Relaxed point defects in Mo2GaC (P63/mmc)

Each is one defect in a periodic cell, named by the atoms that it adds and removes. Nearby atoms may have rearranged, and its site needn't be the most stable one. Unless it was free, the lattice is the bulk crystal's, which may come from another functional.

One interstitial O atom (C18Ga18Mo36O), relaxed in r2SCAN with the lattice free:
73
Lattice="4.604 7.9744 0 4.604 -7.9744 0 0 0 -13.0665" pbc="T T T"
C 4.613 2.659 -13.064
C 7.668 2.659 -13.064
C 6.14 5.304 -13.064
Mo 4.614 -4.422 -11.932
Mo 3.085 -1.774 -11.932
Mo 6.14 -1.775 -11.913
Mo 1.536 0.883 -11.947
Mo 4.612 0.87 -11.932
Mo 7.669 0.87 -11.932
Mo 6.14 3.541 -11.891
Mo 3.063 3.552 -11.932
Mo 4.592 6.2 -11.932
Ga 4.361 -6.065 -9.803
Ga 6.14 -3.584 -9.803
Ga 3.122 -3.518 -9.803
Ga 1.536 -1.172 -9.803
Ga 4.574 -0.871 -9.803
Ga 7.706 -0.871 -9.803
O 1.536 0.883 -9.803
Ga 6.14 1.71 -9.803
Ga 3.315 1.91 -9.803
Ga 4.555 4.456 -9.803
Mo 4.614 -4.422 -7.675
Mo 3.085 -1.774 -7.675
Mo 6.14 -1.775 -7.693
Mo 1.536 0.883 -7.659
Mo 4.612 0.87 -7.675
Mo 7.669 0.87 -7.675
Mo 6.14 3.541 -7.715
Mo 3.063 3.552 -7.675
Mo 4.592 6.2 -7.675
C 4.621 -2.653 -6.509
C 7.66 -2.653 -6.509
C 0.023 0.009 -6.534
C 3.05 0.009 -6.534
C 6.14 -0.021 -6.509
C 1.536 2.63 -6.534
C 4.613 2.659 -6.543
C 7.668 2.659 -6.543
C 6.14 5.304 -6.543
Mo 4.593 -6.198 -5.372
Mo 6.14 -3.561 -5.368
Mo 3.074 -3.546 -5.376
Mo 1.536 -0.904 -5.372
Mo 4.594 -0.883 -5.368
Mo 7.687 -0.883 -5.368
Mo 3.084 1.776 -5.372
Mo 6.14 1.766 -5.376
Mo 4.603 4.428 -5.376
Ga 4.599 -4.437 -3.27
Ga 3.064 -1.78 -3.27
Ga 6.14 -1.775 -3.27
Ga 1.536 0.883 -3.27
Ga 4.606 0.891 -3.27
Ga 7.675 0.891 -3.27
Ga 3.078 3.537 -3.27
Ga 6.14 3.541 -3.27
Ga 4.612 6.195 -3.27
Mo 4.593 -6.198 -1.168
Mo 6.14 -3.561 -1.172
Mo 3.074 -3.546 -1.164
Mo 1.536 -0.904 -1.168
Mo 4.594 -0.883 -1.172
Mo 7.687 -0.883 -1.172
Mo 3.084 1.776 -1.168
Mo 6.14 1.766 -1.164
Mo 4.603 4.428 -1.164
C 4.621 -2.653 -0.031
C 7.66 -2.653 -0.031
C 0.023 0.009 -0.006
C 3.05 0.009 -0.006
C 6.14 -0.021 -0.031
C 1.536 2.63 -0.006
